Relaxed point defects in Ca2AsI (R-3m)

Each is one defect in a periodic cell, named by the atoms that it adds and removes. Nearby atoms may have rearranged, and its site needn't be the most stable one. Unless it was free, the lattice is the bulk crystal's, which may come from another functional.

One interstitial H atom (As12Ca24HI12, charge +1), loosely relaxed in r2SCAN+rVV10:
49
Lattice="-8.7211 2.5176 -7.3928 -2.1803 -8.8114 -7.3928 -10.9013 1.2588 7.3928" pbc="T T T"
As -10.9 -6.296 -14.682
I -10.904 -3.814 -11.15
Ca -6.556 -6.289 -8.86
Ca -8.722 -2.534 -8.858
Ca -10.905 -6.298 -8.839
Ca -13.095 -2.534 -8.838
As -17.424 -5.037 -7.387
As -13.078 -5.04 -7.4
As -8.722 -5.036 -7.404
As -10.903 -1.274 -7.408
Ca -8.737 -7.547 -5.96
Ca -15.233 -3.772 -5.956
Ca -10.904 -3.795 -5.96
Ca -6.547 -3.783 -5.961
Ca -13.085 -0.003 -5.954
Ca -4.486 -7.483 -5.928
Ca -19.492 -3.704 -5.92
Ca -8.722 -0.149 -5.928
I -10.863 1.277 -3.761
I -6.575 1.268 -3.755
I -15.238 -6.304 -3.661
I -10.927 -6.313 -3.654
I -6.562 -6.289 -3.691
I -17.41 -2.496 -3.694
I -13.07 -2.507 -3.701
I -8.729 -2.545 -3.691
I -4.378 -2.533 -3.703
I -15.247 1.261 -3.702
Ca -2.281 -1.321 -1.456
Ca -8.715 -5.035 -1.443
Ca -13.078 -4.927 -1.442
Ca -15.249 -1.253 -1.441
Ca -6.561 -1.265 -1.446
Ca -10.899 -1.245 -1.443
Ca -17.341 2.463 -1.441
Ca -13.065 2.509 -1.444
As -15.265 -3.773 -0.007
As -10.893 -3.766 0.004
As -6.538 -3.776 -0.003
As -17.439 -0.008 -0.005
As -13.077 0.001 0.001
As -8.722 0.003 -0.008
As -4.372 0.003 -0.016
Ca -8.703 -2.499 1.435
Ca -10.893 1.261 1.435
Ca -13.077 -2.504 1.453
Ca -15.246 1.252 1.454
I -10.894 -1.238 3.731
H -10.905 1.241 5.945

One interstitial H atom (As12Ca24HI12, charge -1), loosely relaxed in r2SCAN+rVV10:
49
Lattice="-8.7211 2.5176 -7.3928 -2.1803 -8.8114 -7.3928 -10.9013 1.2588 7.3928" pbc="T T T"
I -10.901 -3.783 -11.1
Ca -10.887 -6.297 -8.869
Ca -6.51 -6.311 -8.869
Ca -13.109 -2.542 -8.853
Ca -8.713 -2.5 -8.866
As -13.062 -5.048 -7.428
As -8.693 -5.03 -7.447
As -10.921 -1.287 -7.419
As -17.304 -5.124 -7.267
As -8.863 2.425 -7.237
Ca -19.618 -3.785 -6.099
Ca -8.713 -7.547 -5.999
Ca -10.884 -3.788 -6.001
Ca -6.516 -3.774 -6.013
Ca -13.109 -0.027 -5.983
Ca -4.42 -7.541 -5.93
Ca -15.206 -3.777 -5.935
Ca -8.73 -0.074 -5.929
I -10.9 -6.302 -3.911
I -15.206 -6.319 -3.667
I -6.584 -6.288 -3.7
I -8.732 -2.57 -3.701
I -17.438 -2.519 -3.714
I -13.058 -2.544 -3.695
I -4.383 -2.543 -3.693
I -10.926 1.231 -3.683
I -6.534 1.244 -3.707
I -15.26 1.274 -3.695
Ca -15.265 -1.271 -1.456
Ca -6.567 -1.287 -1.461
Ca -8.937 -5.174 -1.353
Ca -10.908 -1.259 -1.441
Ca -2.189 -1.274 -1.426
Ca -13.076 2.497 -1.442
Ca -12.875 -5.175 -1.345
Ca -17.45 2.746 -1.344
H -10.908 -6.314 -1.015
As -15.227 -3.805 -0.038
As -6.583 -3.812 -0.036
As -17.44 0.027 -0.036
As -13.091 -0.016 -0.01
As -8.712 0.007 -0.036
As -4.387 -0.019 -0.026
As -10.899 -3.63 0.125
Ca -10.907 1.244 1.402
Ca -13.109 -2.504 1.462
Ca -8.684 -2.485 1.456
Ca -15.253 1.209 1.463
I -10.88 -1.215 3.726

One interstitial H atom (As12Ca24HI12, atomic moments summing to 0.4 μB), relaxed in r2SCAN+rVV10:
49
Lattice="-8.7211 2.5176 -7.3928 -2.1803 -8.8114 -7.3928 -10.9013 1.2588 7.3928" pbc="T T T"
As -10.903 -6.296 -14.544
I -10.906 -3.767 -11.089
Ca -10.906 -6.298 -8.846
Ca -6.542 -6.301 -8.849
Ca -13.079 -2.516 -8.836
Ca -8.726 -2.519 -8.848
As -17.457 -5.035 -7.405
As -13.081 -5.04 -7.398
As -8.719 -5.037 -7.411
As -10.893 -1.245 -7.401
Ca -8.714 -7.552 -5.968
Ca -15.258 -3.778 -5.963
Ca -10.894 -3.772 -5.968
Ca -6.536 -3.775 -5.971
Ca -13.075 0.002 -5.953
Ca -4.423 -7.513 -5.894
Ca -19.551 -3.737 -5.893
Ca -8.716 -0.079 -5.894
I -15.293 -6.271 -3.707
I -10.861 -6.276 -3.721
I -6.554 -6.285 -3.69
I -17.417 -2.5 -3.695
I -13.074 -2.542 -3.692
I -8.719 -2.537 -3.689
I -4.347 -2.513 -3.692
I -10.92 1.246 -3.693
I -6.532 1.249 -3.7
I -15.272 1.266 -3.692
Ca -13.082 -5.114 -1.439
Ca -8.725 -5.04 -1.446
Ca -15.252 -1.255 -1.448
Ca -10.913 -1.265 -1.439
Ca -6.536 -1.261 -1.445
Ca -2.117 -1.226 -1.439
Ca -13.09 2.507 -1.438
Ca -17.507 2.552 -1.441
As -15.255 -3.787 -0.017
As -10.908 -3.793 -0.012
As -6.539 -3.777 -0.005
As -17.446 0.008 -0.018
As -13.081 -0.002 0.011
As -8.723 0 -0.008
As -4.344 -0.004 -0.009
Ca -13.077 -2.528 1.435
Ca -8.72 -2.516 1.428
Ca -15.267 1.265 1.435
Ca -10.897 1.259 1.453
I -10.891 -1.302 3.68
H -10.885 1.255 5.72
